Relaxed surfaces of Rb3AuO (Pnma)

Miller indices refer to the conventional cell with roughly a = 9.2 Å, b = 4.3 Å, c = 16.3 Å. A slab's termination, or an adsorbate's site, needn't be the most stable one. Unless it was free, the lattice is the bulk crystal's, which may come from another functional.

A (101) slab (8 Au, 8 O and 24 Rb atoms), relaxed in r2SCAN:
40
Lattice="4.2871 0 0 0 18.7243 0 0 0 31.8187" pbc="T T F"
Rb 3.215 6.5 7.995
Au 1.072 8.944 8.822
Rb 1.072 12.449 9.139
Rb 1.072 3.035 9.239
O 3.215 4.752 9.823
Au 3.215 0.41 10.148
O 3.215 12.631 10.778
Rb 3.215 15.504 10.98
Rb 1.072 6.06 11.164
Rb 3.215 10.048 11.294
Rb 3.215 3.334 12.362
Rb 1.072 13.005 12.655
Rb 1.072 18.33 12.658
O 1.072 15.715 12.804
O 1.072 4.708 13.577
Au 1.072 9.128 13.893
Rb 3.215 6.234 14.41
Rb 3.215 15.639 14.511
Au 3.215 0.563 15.297
Rb 1.072 3.252 15.744
Rb 3.215 10.883 16.075
Au 1.072 13.571 16.522
Rb 1.072 17.22 17.307
Rb 1.072 7.901 17.409
Au 3.215 5.007 17.926
O 3.215 9.426 18.242
O 3.215 17.144 19.014
Rb 3.215 1.13 19.164
Rb 3.215 14.529 19.161
Rb 1.072 10.801 19.457
Rb 1.072 4.087 20.525
Rb 3.215 8.075 20.655
Rb 1.072 17.355 20.838
O 1.072 1.504 21.041
Au 1.072 13.725 21.671
O 1.072 9.383 21.996
Rb 3.215 11.1 22.58
Rb 3.215 1.686 22.68
Au 3.215 5.191 22.997
Rb 1.072 7.634 23.823

A (001) slab (4 Au, 4 O and 12 Rb atoms), relaxed in r2SCAN:
20
Lattice="4.2871 0 0 0 9.2702 0 0 0 30.6058" pbc="T T F"
Rb 1.072 2.909 7.984
Au 3.215 5.397 8.666
Rb 3.215 8.943 9.703
O 1.072 1.482 10.108
Rb 3.215 2.871 11.177
Rb 1.072 6.289 11.324
O 3.215 7.798 12.245
Rb 1.072 0.233 12.709
Au 1.072 3.824 13.999
Rb 3.215 6.606 14.545
Rb 3.215 1.971 16.06
Au 1.072 8.459 16.607
Rb 1.072 4.868 17.896
O 3.215 3.163 18.361
Rb 1.072 1.654 19.282
Rb 3.215 7.506 19.429
O 1.072 6.117 20.498
Rb 3.215 4.308 20.902
Au 3.215 0.761 21.94
Rb 1.072 7.544 22.622

A (102) slab (16 Au, 16 O and 48 Rb atoms), relaxed in r2SCAN with the first 28 atoms held:
80
Lattice="8.5742 0 0 0 24.666 0 0 0 28.1284" pbc="T T F"
O 3.215 8.306 11.898
O 7.502 8.306 11.898
Au 3.215 23.615 12.032
Au 7.502 23.615 12.032
Rb 3.215 19.949 12.538
Rb 7.502 19.949 12.538
Rb 1.072 9.985 12.621
Rb 5.359 9.985 12.621
Au 3.215 4.1 13.189
Au 7.502 4.1 13.189
Au 1.072 13.598 14.064
Au 5.359 13.598 14.064
Rb 3.215 7.713 14.633
Rb 7.502 7.713 14.633
Rb 1.072 22.415 14.716
Rb 5.359 22.415 14.716
Au 1.072 18.749 15.222
Au 5.359 18.749 15.222
Rb 3.215 0.85 15.427
Rb 7.502 0.85 15.427
O 1.072 9.392 15.355
O 5.359 9.392 15.355
Rb 3.215 15.99 15.521
Rb 7.502 15.99 15.521
Rb 3.215 11.093 15.603
Rb 7.502 11.093 15.603
Rb 1.072 4.162 15.964
Rb 5.359 4.162 15.964
Au 5.359 6.64 8.201
Rb 3.19 0.766 8.537
Rb 7.528 0.766 8.537
Rb 1.072 15.043 8.617
Rb 5.359 15.077 8.609
O 1.072 2.281 9.238
Rb 3.318 4.012 9.214
Rb 7.399 4.012 9.214
O 5.359 2.146 9.286
Rb 3.214 18.497 9.313
Rb 7.504 18.497 9.313
Rb 3.292 9.132 9.42
Rb 7.425 9.132 9.42
Au 1.072 11.74 9.383
Au 5.359 11.814 9.4
Rb 1.072 21.912 9.973
Rb 5.359 21.922 9.972
O 3.212 15.909 10.089
O 7.506 15.909 10.089
O 1.072 19.524 10.805
O 5.359 19.524 10.804
Rb 3.208 13.535 11.392
Rb 7.51 13.535 11.392
Rb 5.359 6.613 11.711
Rb 1.072 16.799 11.74
Rb 5.359 16.795 11.738
Rb 5.359 1.725 11.833
Rb 1.072 1.784 11.776
Rb 1.072 6.617 11.821
O 3.237 22.862 16.313
O 7.48 22.862 16.313
O 5.359 1.748 17.094
O 1.072 1.751 17.086
Rb 3.195 20.465 17.318
Rb 7.523 20.465 17.318
Au 3.219 5.926 17.828
Au 7.498 5.926 17.828
Rb 1.072 23.755 17.942
Rb 5.359 23.84 17.901
Rb 1.072 8.744 17.995
Rb 5.359 8.763 18.003
O 3.235 15.792 18.068
O 7.482 15.792 18.068
Rb 5.359 13.832 18.459
Rb 1.072 13.877 18.459
Rb 3.205 2.572 18.605
Rb 7.513 2.572 18.605
Rb 5.359 17.176 18.814
Rb 1.072 17.219 18.877
Au 3.193 11.218 18.973
Au 7.525 11.218 18.973
Au 1.072 20.687 19.876

A (102) slab (16 Au, 16 O and 48 Rb atoms), relaxed in r2SCAN:
80
Lattice="8.5742 0 0 0 24.666 0 0 0 29.0031" pbc="T T F"
Au 7.531 21.733 8.219
Rb 7.504 0.502 9.109
Au 1.075 6.59 9.061
Rb 3.282 0.558 9.157
Rb 1.057 15.056 9.474
Rb 5.367 15.052 9.472
Rb 7.635 3.777 9.737
Rb 3.127 3.831 9.78
O 1.123 1.961 9.915
O 5.362 2.125 9.872
Rb 3.203 18.484 10.209
Rb 7.511 18.576 10.15
Rb 3.137 9.117 10.278
Rb 7.565 9.083 10.269
Au 5.382 11.738 10.353
Au 1.032 11.788 10.418
Rb 5.384 21.822 10.788
Rb 1.037 21.873 10.856
O 3.212 15.864 10.954
O 7.499 15.874 10.961
O 5.334 19.44 11.753
O 1.095 19.456 11.78
Rb 3.224 13.569 12.301
Rb 7.481 13.593 12.338
Rb 5.373 1.695 12.412
Rb 1.078 1.575 12.462
Rb 1.072 6.53 12.514
Rb 5.362 6.517 12.603
Rb 1.055 16.792 12.594
Rb 5.369 16.797 12.589
O 3.247 8.249 12.742
O 7.473 8.244 12.74
Au 3.287 23.569 12.875
Au 7.435 23.572 12.953
Rb 7.495 19.899 13.413
Rb 1.069 9.907 13.492
Rb 5.361 9.942 13.475
Rb 3.223 19.912 13.452
Au 3.189 3.943 13.939
Au 7.543 3.946 13.927
Au 1.098 13.755 15.064
Au 5.318 13.752 15.076
Rb 3.218 7.791 15.511
Rb 7.501 7.756 15.528
Rb 1.064 22.452 15.551
Rb 5.367 22.465 15.59
Au 1 18.795 16.128
Au 5.426 18.792 16.05
O 1.041 9.449 16.261
O 5.388 9.454 16.263
Rb 3.232 0.906 16.409
Rb 7.492 0.9 16.414
Rb 7.499 11.181 16.4
Rb 3.215 11.168 16.489
Rb 3.209 16.123 16.541
Rb 7.488 16.003 16.592
Rb 1.063 4.128 16.702
Rb 5.381 4.105 16.665
O 3.192 22.908 17.224
O 7.527 22.924 17.25
O 1.075 1.834 18.049
O 5.362 1.824 18.042
Rb 3.25 20.491 18.148
Rb 7.477 20.542 18.215
Au 3.255 5.91 18.585
Au 7.479 5.96 18.65
Rb 1.15 8.581 18.725
Rb 5.297 8.615 18.734
Rb 1.084 23.88 18.794
Rb 5.351 23.788 18.853
O 7.499 15.573 19.131
O 3.164 15.737 19.088
Rb 1.16 13.867 19.223
Rb 5.226 13.921 19.266
Rb 3.23 2.642 19.529
Rb 7.494 2.646 19.531
Rb 1.005 17.14 19.846
Au 3.212 11.108 19.942
Rb 5.358 17.196 19.894
Au 5.33 20.631 20.784
